Relaxed structures from a DFT study of interstitial Li in Ga2O3 (C2/m)

They can include metastable forms and reference structures, such as a clean host or a free molecule. Learned potentials proposed many of the starting structures, and made any amorphous part.

A periodic cell (Ga68LiO102, charge +1), relaxed in HSE06:
171
Lattice="-3.3664 -4.563 -11.2802 -1.3865 -12.168 5.6401 -10.8923 6.084 -5.6401" pbc="T T T"
Ga -13.562 1.521 -15.263
O -13.106 -4.571 -13.5
O -13.107 -1.525 -13.491
O -13.096 1.512 -13.489
Ga -10.214 -3.038 -12.95
Ga -10.235 -0.001 -12.952
O -9.213 -4.549 -12.651
O -9.231 -1.513 -12.645
Ga -13.43 -6.089 -12.333
Ga -13.441 -3.052 -12.344
Ga -13.45 -0.007 -12.336
O -11.541 -6.087 -11.653
O -11.565 -3.052 -11.661
O -5.41 -4.548 -11.634
O -11.568 -0.006 -11.646
O -13.581 -7.617 -10.926
O -7.462 -6.071 -10.914
O -13.592 -4.567 -10.931
O -7.451 -3.01 -10.892
O -13.629 -1.527 -10.918
Ga -11.71 -10.647 -10.232
Ga -11.696 -7.613 -10.238
Ga -5.576 -6.08 -10.23
Ga -11.706 -4.576 -10.247
Ga -5.566 -3.038 -10.215
Ga -11.775 -1.547 -10.243
Ga -11.772 1.536 -10.232
O -9.788 -7.616 -9.904
O -3.662 -6.081 -9.91
O -9.797 -4.575 -9.912
O -9.868 -1.581 -9.947
O -9.867 1.574 -9.943
Ga -9.031 -0.004 -9.731
Ga -8.804 -9.138 -9.609
Ga -8.805 -6.094 -9.62
Ga -8.82 -3.056 -9.622
O -12.059 -12.172 -9.085
O -12.047 -9.13 -9.072
O -5.915 -7.602 -9.072
O -12.047 -6.094 -9.078
O -5.911 -4.549 -9.068
O -12.081 -3.068 -9.08
O -12.039 -0.006 -9.083
O -12.081 3.056 -9.071
O -5.852 -1.457 -9.041
Li -6.909 0.001 -8.66
O -8.358 -3.031 -7.852
O -8.484 0 -7.92
O -8.364 -12.172 -7.807
O -8.352 -9.14 -7.828
O -8.343 -6.086 -7.844
Ga -5.431 -10.646 -7.323
Ga -11.593 -9.13 -7.295
Ga -5.46 -7.612 -7.297
Ga -11.578 -6.092 -7.304
Ga -5.457 -4.58 -7.294
Ga -11.6 -3.054 -7.311
Ga -11.608 -0.003 -7.301
Ga -11.609 3.048 -7.301
Ga -5.355 -1.549 -7.244
O -4.462 -12.172 -7.005
O -10.616 -10.66 -6.996
O -4.464 -9.128 -7.007
O -10.594 -7.615 -7.002
O -4.47 -6.095 -7.009
O -10.597 -4.566 -7.016
O -4.432 -3.081 -7.001
O -10.622 -1.528 -7.018
O -10.626 1.524 -7.016
O -10.606 4.56 -7.011
Ga -8.712 -13.69 -6.662
Ga -8.71 -10.65 -6.664
Ga -8.681 -7.606 -6.688
Ga -8.686 -4.564 -6.693
Ga -2.523 -3.051 -6.689
Ga -8.721 -1.534 -6.678
Ga -8.725 1.535 -6.676
O -6.775 -13.677 -6.002
O -6.778 -10.664 -6.003
O -12.944 -9.121 -6.005
O -6.801 -7.62 -5.994
O -12.92 -6.081 -6.001
O -6.803 -4.556 -6.004
O -6.793 -1.493 -6.048
O -6.792 1.5 -6.045
O -8.839 -9.16 -5.251
O -8.848 -6.089 -5.275
O -2.728 -4.568 -5.275
O -8.847 -3.031 -5.282
O -2.706 -1.517 -5.274
O -8.853 0.003 -5.309
O -8.851 3.032 -5.282
O -8.868 -12.171 -5.184
Ga -6.773 -12.169 -4.749
Ga -6.959 -9.131 -4.572
Ga -13.102 -7.599 -4.585
Ga -6.97 -6.086 -4.587
Ga -6.963 -3.041 -4.592
Ga -6.945 0.004 -4.614
Ga -6.957 3.044 -4.597
O -5.041 -15.199 -4.256
O -4.957 -12.166 -4.27
O -5.048 -9.138 -4.253
O -11.187 -7.598 -4.268
O -5.06 -6.081 -4.268
O -11.179 -4.558 -4.27
O -5.049 -3.028 -4.281
O -11.181 -1.518 -4.274
O -5.034 0.006 -4.268
O -11.185 1.522 -4.274
Ga -4.002 -13.706 -3.973
Ga -4.002 -10.626 -3.967
Ga -10.208 -9.116 -3.979
Ga -4.075 -7.601 -3.972
Ga -10.196 -6.08 -3.979
Ga -4.076 -4.557 -3.978
Ga -10.194 -3.038 -3.982
Ga -4.045 -1.516 -3.974
Ga -10.193 0.003 -3.995
Ga -10.201 3.045 -3.984
O -7.293 -1.51 -3.454
O -7.294 1.52 -3.453
O -7.24 -10.71 -3.399
O -7.298 -7.617 -3.425
O -7.3 -4.559 -3.435
O -3.586 -13.692 -2.195
O -3.587 -10.634 -2.188
O -9.747 -9.138 -2.209
O -3.589 -7.591 -2.204
O -9.731 -6.09 -2.206
O -3.603 -4.556 -2.207
O -9.735 -3.046 -2.209
O -3.594 -1.514 -2.2
O -3.595 1.533 -2.184
Ga -6.835 -4.55 -1.66
Ga -6.833 -1.507 -1.674
Ga -6.74 -10.612 -1.602
Ga -6.841 -7.583 -1.65
O -5.817 -9.081 -1.354
O -5.85 -6.07 -1.368
O -11.982 -4.57 -1.365
O -5.849 -3.029 -1.378
O -5.806 -12.165 -1.341
Ga -3.896 -12.164 -1.032
Ga -3.907 -9.106 -1.031
Ga -10.078 -7.605 -1.049
Ga -3.939 -6.074 -1.041
Ga -10.064 -4.569 -1.048
Ga -3.938 -3.037 -1.045
Ga -3.931 0.001 -1.044
O -2.035 -9.121 -0.359
O -8.187 -7.615 -0.363
O -2.05 -6.079 -0.362
O -8.175 -4.571 -0.362
O -2.052 -3.035 -0.358
O -4.087 -10.639 0.375
O -4.093 -7.599 0.379
O -10.236 -6.087 0.362
O -4.1 -4.559 0.366
Ga -2.202 -7.598 1.042
Ga -2.209 -4.555 1.042
Ga -2.199 -10.644 1.05
O -6.427 -9.131 1.375
O -6.428 -6.095 1.385
Ga -5.427 -10.646 1.676
Ga -5.437 -7.612 1.681
O -2.543 -12.161 2.21
O -2.542 -9.121 2.202
O -2.547 -6.08 2.2
Ga -2.086 -12.17 3.986
Ga -2.061 -9.137 3.96

A periodic cell (Ga68LiO102, charge +1), relaxed in DD-r2SCAN (26.5% exact exchange):
171
Lattice="-3.3153 -4.5262 -11.2031 -1.3831 -12.0698 5.6015 -10.7797 6.0349 -5.6015" pbc="T T T"
Ga -13.401 1.508 -15.157
O -12.95 -4.534 -13.407
O -12.95 -1.513 -13.398
O -12.939 1.499 -13.396
Ga -10.099 -3.012 -12.861
Ga -10.12 -0.001 -12.863
O -9.101 -4.512 -12.566
O -9.118 -1.5 -12.558
Ga -13.291 -3.028 -12.258
Ga -13.281 -6.04 -12.248
Ga -13.299 -0.007 -12.25
O -11.409 -6.038 -11.569
O -5.336 -4.511 -11.55
O -11.432 -3.028 -11.577
O -11.434 -0.006 -11.561
O -13.437 -7.555 -10.854
O -13.447 -4.53 -10.86
O -7.375 -6.021 -10.842
O -7.363 -2.986 -10.82
O -13.482 -1.515 -10.847
Ga -11.583 -10.561 -10.162
Ga -11.57 -7.552 -10.168
Ga -5.506 -6.031 -10.16
Ga -11.579 -4.54 -10.177
Ga -11.646 -1.535 -10.172
Ga -11.643 1.524 -10.161
Ga -5.495 -3.014 -10.145
O -9.758 -1.57 -9.876
O -9.757 1.563 -9.872
O -9.681 -7.554 -9.833
O -3.611 -6.031 -9.839
O -9.689 -4.54 -9.841
Ga -8.926 -0.004 -9.665
Ga -8.7 -6.045 -9.552
Ga -8.714 -3.033 -9.556
Ga -8.699 -9.064 -9.543
O -11.936 -12.073 -9.022
O -11.925 -9.056 -9.008
O -5.851 -7.541 -9.009
O -11.926 -6.045 -9.015
O -5.847 -4.513 -9.005
O -11.959 -3.043 -9.017
O -5.784 -1.448 -8.977
O -11.915 -0.006 -9.019
O -11.959 3.032 -9.008
Li -6.825 0.001 -8.589
O -8.392 0 -7.865
O -8.263 -12.073 -7.753
O -8.251 -9.065 -7.774
O -8.242 -6.037 -7.79
O -8.258 -3.007 -7.798
Ga -5.373 -10.56 -7.271
Ga -11.46 -6.043 -7.254
Ga -11.483 -3.03 -7.261
Ga -11.49 -0.003 -7.25
Ga -11.492 3.024 -7.251
Ga -11.474 -9.057 -7.245
Ga -5.399 -7.552 -7.247
Ga -5.398 -4.545 -7.244
Ga -5.292 -1.54 -7.192
O -4.406 -12.074 -6.96
O -4.407 -9.055 -6.961
O -10.479 -7.554 -6.955
O -4.412 -6.046 -6.964
O -10.482 -4.529 -6.97
O -4.375 -3.06 -6.954
O -10.509 -1.517 -6.971
O -10.513 1.513 -6.968
O -10.491 4.523 -6.965
O -10.5 -10.574 -6.948
Ga -8.613 -13.581 -6.616
Ga -8.612 -10.562 -6.619
Ga -8.585 -7.545 -6.64
Ga -8.591 -4.527 -6.646
Ga -2.485 -3.027 -6.642
Ga -8.626 -1.521 -6.632
Ga -8.63 1.523 -6.63
O -6.7 -13.567 -5.957
O -6.703 -10.576 -5.959
O -12.808 -9.046 -5.959
O -12.785 -6.032 -5.955
O -6.725 -4.519 -5.959
O -6.716 -1.481 -6.005
O -6.715 1.488 -6.002
O -6.723 -7.558 -5.949
O -8.761 0.003 -5.275
O -8.748 -9.084 -5.217
O -8.757 -6.039 -5.242
O -2.695 -4.532 -5.242
O -8.756 -3.006 -5.248
O -2.674 -1.505 -5.241
O -8.76 3.008 -5.248
O -8.772 -12.072 -5.146
Ga -6.71 -12.07 -4.712
Ga -12.971 -7.537 -4.555
Ga -6.897 -6.036 -4.555
Ga -6.89 -3.016 -4.561
Ga -6.873 0.004 -4.582
Ga -6.884 3.02 -4.567
Ga -6.885 -9.056 -4.541
O -4.986 -15.076 -4.224
O -4.906 -12.068 -4.239
O -4.993 -9.063 -4.221
O -11.076 -7.535 -4.236
O -5.006 -6.031 -4.236
O -11.068 -4.521 -4.237
O -4.996 -3.002 -4.249
O -11.069 -1.505 -4.241
O -4.981 0.006 -4.237
O -11.073 1.51 -4.241
Ga -10.099 -9.041 -3.951
Ga -10.087 -6.029 -3.951
Ga -10.085 -3.013 -3.954
Ga -10.084 0.003 -3.966
Ga -10.092 3.02 -3.955
Ga -3.953 -13.594 -3.945
Ga -3.953 -10.54 -3.939
Ga -4.024 -7.538 -3.944
Ga -4.025 -4.519 -3.95
Ga -3.994 -1.503 -3.945
O -7.168 -10.62 -3.374
O -7.23 -7.554 -3.401
O -7.232 -4.521 -3.411
O -7.225 -1.497 -3.429
O -7.225 1.508 -3.429
O -3.541 -13.581 -2.18
O -3.542 -10.547 -2.173
O -9.643 -9.064 -2.194
O -3.541 -7.528 -2.188
O -9.626 -6.041 -2.191
O -3.556 -4.518 -2.192
O -9.63 -3.021 -2.193
O -3.548 -1.501 -2.184
O -3.549 1.52 -2.169
Ga -6.77 -1.494 -1.662
Ga -6.674 -10.523 -1.59
Ga -6.778 -7.519 -1.639
Ga -6.772 -4.511 -1.648
O -5.789 -6.019 -1.361
O -11.864 -4.533 -1.358
O -5.788 -3.003 -1.37
O -5.748 -12.067 -1.335
O -5.756 -9.004 -1.346
Ga -3.856 -12.065 -1.025
Ga -3.866 -9.031 -1.023
Ga -9.979 -7.543 -1.041
Ga -3.897 -6.024 -1.033
Ga -9.965 -4.532 -1.04
Ga -3.897 -3.012 -1.036
Ga -3.89 0.001 -1.034
O -2.013 -9.047 -0.352
O -8.106 -7.553 -0.356
O -2.027 -6.029 -0.354
O -8.094 -4.534 -0.355
O -2.029 -3.01 -0.351
O -4.052 -10.553 0.369
O -4.057 -7.537 0.373
O -10.142 -6.038 0.356
O -4.064 -4.521 0.361
Ga -2.182 -10.557 1.043
Ga -2.184 -7.536 1.036
Ga -2.19 -4.518 1.036
O -6.37 -9.058 1.368
O -6.371 -6.046 1.38
Ga -5.374 -10.56 1.666
Ga -5.382 -7.551 1.671
O -2.531 -12.062 2.196
O -2.53 -9.046 2.188
O -2.536 -6.03 2.187
Ga -2.054 -9.063 3.934
Ga -2.078 -12.072 3.959

A periodic cell (Ga68LiO102, charge +1), relaxed in r2SCAN:
171
Lattice="-3.3555 -4.5596 -11.2827 -1.3864 -12.1589 5.6413 -10.8701 6.0794 -5.6413" pbc="T T T"
Ga -13.524 1.519 -15.262
O -13.058 -4.567 -13.502
O -13.058 -1.524 -13.493
O -13.046 1.51 -13.491
Ga -10.193 -3.034 -12.955
Ga -10.215 -0.001 -12.957
O -9.188 -4.545 -12.658
O -9.205 -1.511 -12.651
Ga -13.399 -6.085 -12.336
Ga -13.41 -3.05 -12.346
Ga -13.418 -0.007 -12.338
O -11.535 -3.05 -11.657
O -11.511 -6.083 -11.649
O -5.391 -4.544 -11.63
O -11.537 -0.006 -11.641
O -13.554 -7.611 -10.934
O -7.447 -6.066 -10.921
O -13.565 -4.563 -10.94
O -7.435 -3.009 -10.899
Ga -11.685 -10.64 -10.233
Ga -11.671 -7.608 -10.239
Ga -5.561 -6.075 -10.231
Ga -11.681 -4.573 -10.249
Ga -5.55 -3.036 -10.216
Ga -11.75 -1.546 -10.244
Ga -11.747 1.535 -10.232
O -9.768 -7.61 -9.9
O -3.652 -6.076 -9.906
O -9.777 -4.573 -9.908
O -9.847 -1.583 -9.944
O -9.846 1.576 -9.94
Ga -9.01 -0.004 -9.734
Ga -8.778 -9.131 -9.608
Ga -8.779 -6.09 -9.618
Ga -8.793 -3.056 -9.621
O -12.049 -12.163 -9.086
O -12.038 -9.123 -9.073
O -5.918 -7.596 -9.074
O -12.039 -6.09 -9.08
O -5.913 -4.547 -9.069
O -12.073 -3.066 -9.082
O -12.028 -0.006 -9.084
O -12.073 3.055 -9.073
O -5.844 -1.459 -9.042
Li -6.889 0.002 -8.65
O -8.322 -3.029 -7.853
O -8.469 0 -7.92
O -8.327 -12.163 -7.809
O -8.316 -9.133 -7.828
O -8.307 -6.082 -7.845
Ga -5.423 -10.638 -7.326
Ga -11.572 -9.124 -7.299
Ga -5.451 -7.607 -7.301
Ga -11.558 -6.088 -7.308
Ga -5.449 -4.578 -7.298
Ga -11.582 -3.053 -7.315
Ga -11.588 -0.003 -7.304
Ga -11.591 3.047 -7.305
Ga -5.342 -1.551 -7.244
O -4.449 -12.163 -7.011
O -10.59 -10.652 -7.001
O -4.45 -9.121 -7.013
O -10.569 -7.61 -7.007
O -4.455 -6.091 -7.015
O -10.573 -4.563 -7.022
O -4.417 -3.083 -7.005
O -10.601 -1.529 -7.021
O -10.605 1.525 -7.019
O -10.581 4.557 -7.017
Ga -8.689 -13.679 -6.663
Ga -8.688 -10.641 -6.666
Ga -8.66 -7.601 -6.688
Ga -8.666 -4.561 -6.694
Ga -2.513 -3.049 -6.69
Ga -8.704 -1.533 -6.68
Ga -8.708 1.534 -6.678
O -6.757 -13.669 -5.998
O -6.76 -10.652 -5.999
O -12.914 -9.113 -5.999
O -6.782 -7.614 -5.989
O -12.89 -6.076 -5.995
O -6.784 -4.552 -5.999
O -6.776 -1.492 -6.045
O -6.774 1.499 -6.042
O -8.822 -9.151 -5.257
O -2.731 -7.605 -5.285
O -8.832 -6.084 -5.281
O -2.723 -4.565 -5.281
O -8.831 -3.029 -5.288
O -2.702 -1.516 -5.281
O -8.837 0.003 -5.314
O -8.836 3.031 -5.288
O -8.848 -12.161 -5.188
Ga -6.76 -12.159 -4.747
Ga -6.943 -9.123 -4.572
Ga -13.077 -7.593 -4.586
Ga -6.955 -6.081 -4.587
Ga -6.949 -3.038 -4.593
Ga -6.932 0.004 -4.614
Ga -6.943 3.041 -4.598
O -5.029 -15.188 -4.252
O -4.945 -12.157 -4.265
O -11.167 -7.591 -4.264
O -5.05 -6.075 -4.263
O -11.159 -4.554 -4.265
O -5.04 -3.024 -4.277
O -11.16 -1.516 -4.268
O -5.025 0.006 -4.264
O -11.164 1.521 -4.268
O -5.036 -9.129 -4.249
Ga -3.987 -13.696 -3.97
Ga -3.986 -10.617 -3.964
Ga -10.182 -9.107 -3.977
Ga -4.06 -7.593 -3.969
Ga -10.17 -6.074 -3.977
Ga -4.062 -4.552 -3.975
Ga -10.168 -3.035 -3.979
Ga -4.03 -1.514 -3.97
Ga -10.167 0.003 -3.991
Ga -10.175 3.042 -3.981
O -7.295 -1.508 -3.454
O -7.295 1.519 -3.454
O -7.232 -10.697 -3.399
O -7.299 -7.609 -3.426
O -7.301 -4.554 -3.436
O -3.561 -13.682 -2.194
O -3.563 -10.625 -2.187
O -9.711 -9.131 -2.209
O -3.562 -7.583 -2.203
O -9.693 -6.086 -2.206
O -3.577 -4.551 -2.206
O -9.698 -3.044 -2.209
O -3.569 -1.512 -2.198
O -3.57 1.532 -2.184
Ga -6.833 -7.574 -1.653
Ga -6.826 -4.545 -1.663
Ga -6.824 -1.505 -1.676
Ga -6.727 -10.6 -1.602
O -5.802 -9.07 -1.357
O -5.836 -6.064 -1.373
O -11.957 -4.567 -1.37
O -5.835 -3.025 -1.382
O -5.792 -12.156 -1.345
Ga -3.887 -12.154 -1.033
Ga -3.897 -9.098 -1.031
Ga -10.058 -7.599 -1.049
Ga -3.929 -6.068 -1.041
Ga -10.043 -4.566 -1.049
Ga -3.929 -3.034 -1.044
Ga -3.922 0.003 -1.042
O -2.028 -9.114 -0.352
O -8.168 -7.609 -0.357
O -2.042 -6.073 -0.354
O -8.156 -4.568 -0.355
O -2.045 -3.032 -0.351
O -4.083 -10.631 0.369
O -4.088 -7.592 0.373
O -10.22 -6.082 0.356
O -4.096 -4.554 0.361
Ga -2.199 -7.591 1.044
Ga -2.206 -4.551 1.044
Ga -2.197 -10.635 1.052
O -6.417 -9.125 1.38
O -6.419 -6.091 1.391
Ga -5.413 -10.638 1.681
Ga -5.422 -7.606 1.684
O -2.556 -12.151 2.211
O -2.556 -9.113 2.203
O -2.562 -6.075 2.201
Ga -2.089 -12.16 3.985
Ga -2.064 -9.13 3.959
